Relaxed structures: Im-3m Fe(110) on R-3c Al2O3(0001)

10 cells of Fe(110) on 3 of Al2O3(0001), with [1-13] along [1-210]; the film is strained by +1.9% and −0.2% in the plane and −0.9% along its normal. The learned potential PET-MAD placed the film on the substrate, for up to three pairs of terminations. DFT then relaxed up to 6 Å on each side of the interface, with the rest of the substrate held and the rest of the film rigid, and the same atoms of each slab alone.

The interface (Al48Fe60O72), relaxed in r2SCAN+rVV10:
180
Lattice="4.7491 0 0 -2.3745 12.3384 0 0 0 40.96" pbc="T T F"
Al 0.001 2.742 6.588
Al 2.375 6.855 6.588
Al 0.001 10.968 6.588
O 3.249 0.062 6.78
O 0.804 1.268 6.78
O 3.071 2.781 6.78
O 0.875 4.175 6.78
O 3.178 5.381 6.78
O 0.697 6.894 6.78
O -1.5 8.288 6.78
O 0.804 9.494 6.78
O -1.678 11.007 6.78
Al 2.375 1.37 7.663
Al 0 5.483 7.663
Al 2.375 9.595 7.663
Al 0 0 7.926
Al 2.375 4.112 7.926
Al 0 8.225 7.926
O 1.637 0.089 8.927
O 3.853 1.371 8.928
O 1.634 2.649 8.926
O -0.737 4.202 8.927
O 1.478 5.484 8.928
O -0.74 6.762 8.926
O 1.637 8.314 8.927
O -0.896 9.596 8.928
O 1.634 10.875 8.926
Al 0 2.741 9.802
Al 2.375 6.854 9.802
Al 0 10.967 9.802
Al 2.374 1.371 10.258
Al 0 5.484 10.258
Al 2.374 9.597 10.258
O 0.727 1.482 11.104
O 3.295 2.742 11.104
O 0.727 4.001 11.104
O 3.102 5.595 11.104
O 0.92 6.855 11.104
O 3.102 8.114 11.104
O 0.727 9.708 11.104
O -1.454 10.967 11.104
O 0.727 12.227 11.104
Al 0 0 11.942
Al 2.375 4.113 11.942
Al 0 8.226 11.942
Al 0 2.742 12.425
Al 2.374 6.855 12.425
Al 0 10.967 12.425
O 1.454 0 13.263
O 4.022 1.26 13.263
O 1.647 2.853 13.263
O 3.829 4.113 13.263
O 1.647 5.372 13.263
O -0.727 6.966 13.263
O 1.454 8.226 13.263
O -0.727 9.485 13.263
O 1.647 11.079 13.263
Al 2.374 1.371 14.101
Al 0 5.484 14.101
Al 2.374 9.597 14.101
Al 0 0 14.584
Al 2.375 4.113 14.584
Al 0 8.226 14.584
O 3.102 0.111 15.422
O 0.92 1.371 15.422
O 3.102 2.631 15.422
O 0.727 4.224 15.422
O 3.295 5.484 15.422
O 0.727 6.743 15.422
O 3.102 8.337 15.422
O 0.92 9.597 15.422
O -1.647 10.856 15.422
Al 0 2.742 16.26
Al 2.374 6.855 16.26
Al 0 10.967 16.26
Al 2.374 1.371 16.742
Al 0 5.484 16.742
Al 2.374 9.597 16.742
O 4.022 1.482 17.58
O 1.454 2.742 17.58
O -0.727 4.001 17.58
O 1.647 5.595 17.58
O -0.92 6.855 17.58
O 1.647 8.114 17.58
O -0.727 9.708 17.58
O 1.454 10.967 17.58
O -0.727 12.227 17.58
Al 0 0.002 18.417
Al 2.376 4.113 18.411
Al -0.001 8.225 18.412
Al 0.002 2.742 18.9
Al 2.37 6.855 18.9
Al -0.003 10.971 18.901
O 3.106 2.825 19.749
O 3.117 5.384 19.733
O 0.724 6.958 19.75
O 3.283 0.01 19.755
O 0.747 1.278 19.759
O 0.912 4.112 19.751
O -1.494 8.242 19.76
O 0.729 9.5 19.767
O -1.647 11.061 19.756
Al 2.389 1.369 20.737
Al -0.002 5.487 20.724
Al 2.356 9.603 20.744
Al 0.009 0.004 21.005
Al 2.386 4.119 20.988
Al -0.029 8.225 20.998
O 1.578 0.111 21.89
O 3.91 1.314 21.929
O 1.722 2.702 21.939
O -0.789 4.218 21.858
O 1.504 5.43 21.88
O -0.714 6.818 21.882
O -0.901 9.537 21.92
O 1.666 10.936 21.902
O 1.52 8.326 21.956
Al 0.02 2.774 22.349
Al -0.012 10.975 22.337
Al 2.373 6.84 22.381
Fe 1.097 8.531 24.139
Fe 2.05 2.445 24.164
Fe 4.179 1.154 24.276
Fe 0.501 6.08 24.322
Fe -1.083 9.759 24.317
Fe 2.585 4.855 24.422
Fe 1.514 11.009 24.354
Fe -0.728 12.252 24.425
Fe -0.071 3.594 24.645
Fe 3.174 7.297 24.646
Fe 2.97 0.542 26.332
Fe 0.815 1.779 26.344
Fe 2.294 9.184 26.331
Fe 0.148 10.43 26.339
Fe 3.362 2.971 26.403
Fe 1.312 4.257 26.415
Fe -0.825 5.487 26.407
Fe 1.758 6.702 26.397
Fe -0.269 8.005 26.401
Fe -2.009 11.651 26.357
Fe 4.266 1.167 28.364
Fe 2.113 2.39 28.394
Fe -0.014 3.63 28.383
Fe 2.608 4.869 28.4
Fe 0.471 6.11 28.395
Fe 3.097 7.346 28.382
Fe 0.973 8.589 28.384
Fe -1.175 9.815 28.362
Fe 1.431 11.043 28.362
Fe -0.712 12.278 28.364
Fe 2.967 0.555 30.375
Fe 0.83 1.789 30.375
Fe 3.442 3.023 30.375
Fe 1.305 4.257 30.375
Fe -0.832 5.49 30.375
Fe 1.78 6.724 30.375
Fe -0.357 7.958 30.375
Fe 2.255 9.192 30.375
Fe 0.118 10.426 30.375
Fe -2.019 11.66 30.375
Fe 4.273 1.172 32.375
Fe 2.136 2.406 32.375
Fe -0.001 3.64 32.375
Fe 2.611 4.874 32.375
Fe 0.474 6.107 32.375
Fe 3.086 7.341 32.375
Fe 0.949 8.575 32.375
Fe -1.188 9.809 32.375
Fe 1.424 11.043 32.375
Fe -0.713 12.277 32.375
Fe 2.967 0.555 34.375
Fe 0.83 1.789 34.375
Fe 3.442 3.023 34.375
Fe 1.305 4.257 34.375
Fe -0.832 5.49 34.375
Fe 1.78 6.724 34.375
Fe -0.357 7.958 34.375
Fe 2.255 9.192 34.375
Fe 0.118 10.426 34.375
Fe -2.019 11.66 34.375

The strained slab of Im-3m Fe(110) alone (Fe60), relaxed in r2SCAN+rVV10:
60
Lattice="4.7491 0 0 -2.3745 12.3384 0 0 0 23.04" pbc="T T F"
Fe 1.682 0.101 6.54
Fe 4.295 1.335 6.54
Fe 2.157 2.569 6.54
Fe 0.02 3.803 6.54
Fe 2.632 5.037 6.54
Fe 0.495 6.27 6.54
Fe 3.107 7.504 6.54
Fe 0.97 8.738 6.54
Fe -1.167 9.972 6.54
Fe 1.445 11.206 6.54
Fe 2.988 0.718 8.514
Fe 0.851 1.952 8.514
Fe 3.463 3.186 8.514
Fe 1.326 4.42 8.514
Fe -0.811 5.653 8.514
Fe 1.801 6.887 8.514
Fe -0.336 8.121 8.514
Fe 2.276 9.355 8.514
Fe 0.139 10.589 8.514
Fe -1.998 11.823 8.514
Fe 1.682 0.101 10.52
Fe 4.294 1.335 10.52
Fe 2.157 2.569 10.52
Fe 0.02 3.803 10.52
Fe 2.632 5.037 10.52
Fe 0.495 6.27 10.52
Fe 3.107 7.504 10.52
Fe 0.97 8.738 10.52
Fe -1.167 9.972 10.52
Fe 1.445 11.206 10.52
Fe 2.988 0.718 12.52
Fe 0.851 1.952 12.52
Fe 3.463 3.186 12.52
Fe 1.326 4.42 12.52
Fe -0.811 5.654 12.52
Fe 1.801 6.887 12.52
Fe -0.336 8.121 12.52
Fe 2.276 9.355 12.52
Fe 0.139 10.589 12.52
Fe -1.998 11.823 12.52
Fe 1.682 0.101 14.52
Fe 4.294 1.335 14.52
Fe 2.157 2.569 14.52
Fe 0.02 3.803 14.52
Fe 2.632 5.037 14.52
Fe 0.495 6.27 14.52
Fe 3.107 7.504 14.52
Fe 0.97 8.738 14.52
Fe -1.167 9.972 14.52
Fe 1.445 11.206 14.52
Fe 2.988 0.718 16.52
Fe 0.851 1.952 16.52
Fe 3.463 3.186 16.52
Fe 1.326 4.42 16.52
Fe -0.811 5.654 16.52
Fe 1.801 6.887 16.52
Fe -0.336 8.121 16.52
Fe 2.276 9.355 16.52
Fe 0.139 10.589 16.52
Fe -1.998 11.823 16.52
